Relaxed structures from a DFT study of an interstitial O2 molecule in amorphous In-Ga-Zn oxide (In:Ga:Zn = 1:1:4)

They can include metastable forms and reference structures, such as a clean host or a free molecule. Learned potentials proposed many of the starting structures, and made any amorphous part.

A periodic cell (Ga12In12O86Zn48, charge -2), relaxed in r2SCAN:
158
Lattice="12.5209 0 0 0 12.5209 0 0 0 12.5209" pbc="T T T"
Zn 7.924 10.603 0.142
Zn 11.187 2.21 0.233
Ga 7.585 7.735 0.168
Zn 11.954 8.175 0.251
O 5.192 0.626 0.632
O 3.296 3.714 0.586
O 5.971 8.58 0.58
In 9.743 5.341 0.657
O 8.373 3.734 0.942
In 2.234 9.508 1.026
Ga 3.974 1.929 1.108
O 0.456 2.88 1.076
In 1.094 0.61 1.428
O 8.135 6.502 1.422
In 6.421 4.428 1.732
O 1.265 5.641 1.702
O 11.16 11.433 1.948
In 9.374 0 2.001
O 10.424 1.845 1.983
Zn 3.128 5.201 2.029
O 12.488 8.713 2.006
O 7.615 11.181 1.98
O 1.955 11.274 2.018
Zn 6.354 0.211 2.089
O 4.918 5.847 2.068
Ga 0.06 4.355 2.189
In 4.983 7.881 2.292
O 5.212 2.759 2.434
O 10.88 5.096 2.428
O 2.939 8.131 2.405
O 2.868 1.366 2.526
Zn 8.903 3.013 2.728
Zn 1.13 7.263 2.768
Ga 11.414 9.914 2.903
O 7.886 1.167 2.969
Zn 7.885 6.595 3.339
Zn 7.795 9.81 3.325
Zn 3.243 11.961 3.265
O 0.429 0.773 3.495
O 7.573 4.595 3.491
O 6.643 8.131 3.531
O 9.725 9.524 3.517
O 5.07 0.046 3.671
Zn 11.412 1.933 3.751
Zn 1.912 2.467 3.832
O 2.9 4.271 3.761
O 0.207 3.496 3.867
Ga 4.882 1.909 4.02
Zn 10.743 6.078 4.16
O 0.12 6.72 4.342
O 12.402 10.17 4.452
O 9.747 2.445 4.598
O 9.128 7.011 4.735
Ga 0.589 11.861 4.685
Zn 8.135 1.324 4.877
O 4.567 9.706 4.909
Zn 6.714 4.185 5.14
O 2.599 4.861 5.084
Zn 5.582 11.348 5.147
O 2.403 11.684 5.083
O 3.408 2.184 5.17
O 7.307 10.362 5.167
O 6.271 2.237 5.256
Zn 9.838 8.874 5.261
Zn 0.154 8.417 5.369
Zn 6.098 8.675 5.421
In 0.482 4.82 5.562
O 10.951 5.109 5.935
O 12.068 0.128 5.981
Zn 3.04 9.808 6.022
O 5.185 4.862 6.089
Zn 9.854 3.557 6.154
Zn 3.221 0.544 6.288
Ga 3.626 3.79 6.396
Zn 8.407 6.354 6.403
O 1.716 8.48 6.438
O 8.078 4.435 6.476
O 11.046 8.141 6.508
O 7.976 0.647 6.667
O 5.106 12.518 6.694
O 6.796 7.504 6.82
Zn 8.006 11.194 6.786
Ga 6.128 1.522 7.034
O 0.814 3.231 6.968
Zn 2.493 6.725 7.035
O 9.877 10.623 6.971
Zn 0.259 1.474 7.316
Ga 5.43 6.23 7.303
O 4.173 7.527 7.337
Ga 11.449 11.535 7.343
O 0.703 6.066 7.366
O 4.281 2.466 7.614
O 2.04 0.61 7.811
O 3.06 4.886 7.828
In 11.161 6.33 7.784
O 0.193 10.401 7.937
O 3.434 10.436 7.916
O 9.83 2.788 7.978
Zn 9.412 0.934 8.095
Zn 10.154 9.023 8.138
O 6.688 10.565 8.105
O 9.143 6.468 8.166
Zn 0.589 8.512 8.166
Zn 8.007 3.701 8.256
Zn 4.998 11.464 8.43
O 11.529 0.484 8.531
O 6.675 2.384 8.54
Zn 6.895 8.63 8.505
Zn 1.804 11.302 8.49
In 1.217 4.368 8.747
Zn 3.721 8.733 8.832
Zn 5.236 3.714 8.928
O 6.03 5.52 8.913
O 11.465 7.973 9.21
In 3.129 1.661 9.273
O 11.691 4.88 9.266
O 8.675 9.011 9.412
O 8.922 12.236 9.46
O 1.973 8.294 9.567
Zn 8.179 6.097 9.698
O 5.388 8.602 9.841
Zn 7.796 10.739 9.756
In 10.428 3.424 9.936
O 4.389 0.106 9.985
O 1.152 2.366 9.952
O 8.499 4.198 10.133
Zn 12.478 0.547 10.323
O 3.908 3.326 10.325
O 1.368 11.557 10.391
Zn 5.535 6.763 10.488
Zn 0.887 9.639 10.692
Zn 10.075 8.55 10.842
O 10.518 1.643 10.925
O 1.352 5.115 10.861
Ga 8.994 0.614 11.033
Zn 2.224 6.94 11.024
Zn 12.006 5.656 11.103
O 7.318 6.718 11.208
Zn 5.862 0.369 11.339
O 6.622 11.03 11.282
O 7.45 1.455 11.414
O 3.965 6.23 11.399
O 11.59 9.734 11.512
Zn 3.005 12.014 11.455
Zn 7.587 3.328 11.634
Zn 5.243 9.639 11.566
Ga 4.301 4.477 11.712
In 1.62 3.168 11.858
O 11.011 4.109 11.969
O 10.787 6.856 11.989
O 3.537 10.297 12.115
O 5.977 4.15 12.241
O 1.322 8.249 12.162
O 12.311 0.442 12.339
O 2.594 1.227 12.348
O 8.876 8.98 12.402
O 9.373 12.01 12.442
Zn 11.257 11.317 12.473

A periodic cell (Ga12In12O86Zn48, charge -2), relaxed in HSE06:
158
Lattice="12.5209 0 0 0 12.5209 0 0 0 12.5209" pbc="T T T"
Ga 7.61 7.738 0.149
Zn 7.931 10.614 0.137
Zn 11.19 2.224 0.231
Zn 11.964 8.193 0.253
O 5.186 0.632 0.629
O 3.301 3.709 0.577
O 5.99 8.564 0.57
In 9.758 5.356 0.663
O 8.369 3.768 0.954
In 2.277 9.514 1.027
Ga 3.96 1.918 1.108
O 0.459 2.897 1.059
In 1.096 0.607 1.423
O 8.198 6.548 1.414
In 6.394 4.384 1.737
O 1.279 5.645 1.723
In 9.36 0.013 1.986
O 10.416 1.843 1.974
Zn 3.136 5.184 2.04
O 12.469 8.708 2.022
O 7.615 11.188 1.974
O 1.956 11.275 1.993
O 11.114 11.421 1.962
Zn 6.34 0.204 2.092
O 4.927 5.832 2.064
Ga 0.076 4.357 2.188
In 4.996 7.857 2.255
O 5.188 2.743 2.439
O 10.896 5.082 2.416
O 2.968 8.142 2.399
O 2.851 1.362 2.525
Zn 8.898 3.01 2.717
Zn 1.124 7.274 2.767
Ga 11.399 9.909 2.908
O 7.886 1.165 2.958
Zn 7.852 6.579 3.31
Zn 7.788 9.816 3.317
Zn 3.218 11.961 3.274
O 0.415 0.76 3.482
O 7.528 4.591 3.48
O 6.626 8.129 3.515
O 9.712 9.466 3.487
O 5.056 0.041 3.669
Zn 11.41 1.946 3.729
Zn 1.906 2.461 3.836
O 2.888 4.269 3.779
O 0.21 3.502 3.868
Ga 4.865 1.894 4.024
Zn 10.754 6.026 4.155
O 0.117 6.723 4.353
O 12.383 10.18 4.451
O 9.746 2.452 4.589
O 9.104 6.915 4.719
Ga 0.573 11.865 4.689
Zn 8.133 1.343 4.868
O 4.559 9.709 4.935
Zn 6.691 4.179 5.142
O 2.589 4.839 5.071
O 2.385 11.689 5.083
O 3.4 2.182 5.171
O 6.256 2.232 5.246
Zn 9.815 8.719 5.174
O 7.302 10.362 5.157
Zn 5.571 11.344 5.15
Zn 0.137 8.425 5.382
Zn 6.094 8.672 5.404
In 0.483 4.822 5.574
O 10.963 5.099 5.945
O 12.093 0.144 6
Zn 3.035 9.805 6.043
O 5.168 4.872 6.093
Zn 9.855 3.555 6.158
Zn 3.217 0.543 6.291
Ga 3.615 3.797 6.402
Zn 8.386 6.318 6.42
O 1.701 8.48 6.447
O 8.065 4.4 6.466
O 11.002 8.152 6.496
O 5.101 0.004 6.693
O 7.963 0.649 6.65
O 6.787 7.497 6.813
Zn 8.018 11.191 6.769
Ga 6.132 1.517 7.018
O 0.814 3.248 6.977
Zn 2.481 6.727 7.039
O 9.891 10.721 7.063
Zn 0.287 1.486 7.338
Ga 5.419 6.236 7.306
O 4.161 7.524 7.346
O 0.686 6.071 7.368
Ga 11.484 11.57 7.378
O 4.271 2.478 7.609
O 2.061 0.62 7.828
O 3.036 4.891 7.824
In 11.155 6.341 7.787
O 3.439 10.438 7.931
O 9.834 2.769 7.979
O 0.211 10.413 7.95
Zn 9.401 0.916 8.086
Zn 10.168 9.073 8.117
O 6.696 10.575 8.1
Zn 8.015 3.669 8.249
O 9.148 6.409 8.165
Zn 0.597 8.523 8.183
Zn 5.004 11.47 8.428
O 6.662 2.376 8.522
Zn 6.893 8.642 8.497
Zn 1.818 11.316 8.509
O 11.568 0.507 8.562
In 1.208 4.379 8.749
Zn 3.718 8.731 8.838
Zn 5.241 3.714 8.916
O 6.021 5.525 8.906
O 11.455 7.984 9.183
In 3.15 1.677 9.271
O 11.687 4.873 9.263
O 8.68 9.005 9.386
O 8.917 12.262 9.48
O 1.972 8.295 9.585
Zn 8.177 6.068 9.701
Zn 7.819 10.742 9.74
O 5.39 8.601 9.838
In 10.424 3.424 9.927
O 4.392 0.123 9.985
O 1.187 2.38 9.958
O 8.498 4.174 10.123
Zn 12.512 0.553 10.342
O 3.929 3.326 10.326
O 1.39 11.557 10.41
Zn 5.54 6.766 10.489
Zn 0.903 9.648 10.715
Zn 10.091 8.556 10.824
O 10.514 1.666 10.935
O 1.35 5.112 10.862
Ga 8.998 0.635 11.043
Zn 2.226 6.939 11.044
Zn 11.998 5.64 11.103
O 7.325 6.718 11.201
Zn 5.878 0.374 11.341
O 6.637 11.037 11.269
O 7.457 1.468 11.429
O 3.971 6.222 11.401
O 11.601 9.742 11.516
Zn 3.03 12.018 11.459
Zn 7.596 3.34 11.649
Zn 5.267 9.643 11.563
Ga 4.308 4.474 11.712
In 1.634 3.171 11.857
O 10.985 4.121 11.963
O 10.806 6.862 11.993
O 3.567 10.303 12.129
O 1.343 8.267 12.186
O 5.977 4.149 12.251
O 12.309 0.44 12.352
O 2.584 1.229 12.358
O 8.874 8.996 12.361
O 9.372 12.026 12.445
Zn 11.246 11.318 12.489

A periodic cell (Ga12In12O84Zn48), relaxed in r2SCAN:
156
Lattice="12.5209 0 0 0 12.5209 0 0 0 12.5209" pbc="T T T"
O 8.817 8.948 0.107
Zn 7.866 10.585 0.2
Zn 11.165 2.187 0.253
Ga 7.524 7.676 0.262
Zn 11.951 8.111 0.262
O 3.281 3.702 0.624
O 5.881 8.476 0.627
O 5.229 0.684 0.681
In 9.749 5.303 0.701
O 8.389 3.682 0.992
In 2.203 9.457 1.028
O 0.438 2.843 1.1
Ga 3.957 1.929 1.15
In 1.079 0.561 1.432
O 8.066 6.396 1.483
In 6.465 4.469 1.835
O 1.364 5.54 1.91
O 10.449 1.819 2.037
Zn 3.194 5.231 1.956
O 12.47 8.638 2.024
O 1.929 11.233 2.041
O 7.617 11.159 2.048
O 11.147 11.378 1.968
In 9.387 12.495 2.021
Zn 6.376 0.165 2.107
Ga 0.07 4.292 2.235
O 4.902 5.816 2.336
In 4.96 7.894 2.425
O 2.915 8.11 2.44
O 5.143 2.837 2.504
O 10.91 5.054 2.48
O 2.864 1.342 2.576
Zn 8.934 3.003 2.778
Zn 1.138 7.243 2.846
Ga 11.394 9.845 2.906
O 7.906 1.154 2.981
Zn 3.266 11.91 3.218
Zn 7.937 6.585 3.416
Zn 7.85 9.779 3.373
O 0.43 0.726 3.544
O 7.63 4.565 3.584
O 6.685 8.113 3.575
O 9.748 9.475 3.62
O 5.069 0.012 3.693
Zn 11.42 1.91 3.794
Zn 1.837 2.212 3.946
O 0.341 3.431 3.895
Ga 4.971 1.865 4.026
Zn 10.745 6.069 4.224
O 0.115 6.673 4.394
O 12.422 10.106 4.433
O 9.799 2.451 4.677
Ga 0.589 11.776 4.687
O 9.145 7.01 4.832
Zn 8.269 1.247 4.858
O 4.592 9.629 4.914
O 2.424 11.673 5.063
O 6.366 2.168 5.237
O 3.469 2.257 5.185
Zn 6.792 4.129 5.234
O 7.313 10.368 5.209
Zn 5.58 11.294 5.151
O 2.546 5.092 5.32
Zn 0.147 8.395 5.364
Zn 6.175 8.664 5.449
Zn 9.902 8.889 5.397
In 0.489 4.755 5.592
O 10.967 5.068 5.99
Zn 3.044 9.833 5.997
O 12.079 12.503 6.019
Ga 3.578 3.884 6.202
O 5.214 4.773 6.185
Zn 3.218 0.485 6.264
Zn 9.844 3.537 6.283
O 1.763 8.456 6.36
Zn 8.454 6.356 6.505
Zn 2.5 6.687 6.483
O 8.072 4.451 6.626
O 11.148 8.061 6.575
O 5.088 0.017 6.707
O 8.1 0.544 6.664
Ga 6.388 1.305 6.925
O 6.765 7.511 6.904
Zn 8.074 11.065 6.86
O 0.61 3.135 6.974
O 9.911 10.426 7.029
Zn 0.263 1.339 7.312
Ga 5.5 6.191 7.361
Ga 11.494 11.351 7.377
O 0.906 5.926 7.492
O 3.982 7.113 7.576
O 2.124 0.601 7.822
In 11.268 6.257 7.806
O 3.477 10.367 7.891
O 3.26 3.518 7.998
O 0.3 10.297 7.955
O 9.67 2.714 8.062
Zn 0.699 8.38 8.148
Zn 9.581 0.827 8.157
O 9.225 6.624 8.237
O 6.695 10.551 8.151
O 6.249 2.432 8.305
Zn 10.169 8.792 8.293
Zn 7.819 3.569 8.352
O 11.543 0.344 8.545
Zn 1.871 11.252 8.537
Zn 4.992 11.427 8.469
Zn 6.914 8.619 8.626
In 1.162 4.192 8.747
Zn 3.712 8.622 8.792
Zn 5.029 3.817 8.952
O 6.059 5.471 8.976
O 11.645 4.767 9.257
O 11.628 7.831 9.258
In 3.084 1.66 9.361
O 8.684 9.024 9.549
O 8.896 12.204 9.49
O 1.996 8.324 9.62
Zn 8.216 6.059 9.715
Zn 7.762 10.739 9.834
O 5.361 8.566 9.864
O 4.351 0.081 9.989
O 1.126 2.296 10.014
In 10.332 3.397 9.989
O 8.397 4.154 10.157
Zn 12.453 0.488 10.367
O 1.345 11.52 10.406
O 4.051 3.142 10.504
Zn 5.553 6.742 10.564
Zn 0.792 9.569 10.657
O 1.33 5.059 10.828
O 10.497 1.602 10.944
Zn 11.956 5.675 11.023
Zn 2.208 6.904 10.981
Zn 9.933 8.556 11.04
Ga 8.952 0.6 11.056
O 7.362 6.778 11.207
O 7.39 1.474 11.286
O 6.568 11.008 11.345
Zn 5.812 0.359 11.365
O 3.942 6.158 11.381
O 11.528 9.685 11.54
Zn 2.963 11.972 11.483
Zn 5.202 9.582 11.605
Zn 7.529 3.307 11.729
Ga 4.333 4.434 11.77
In 1.591 3.16 11.898
O 10.998 4.093 11.979
O 10.733 6.827 12.009
O 1.3 8.179 12.177
O 3.539 10.3 12.191
O 6.013 4.286 12.35
O 12.273 0.401 12.372
O 2.58 1.201 12.399
Zn 11.214 11.278 12.491
O 9.319 11.997 12.469
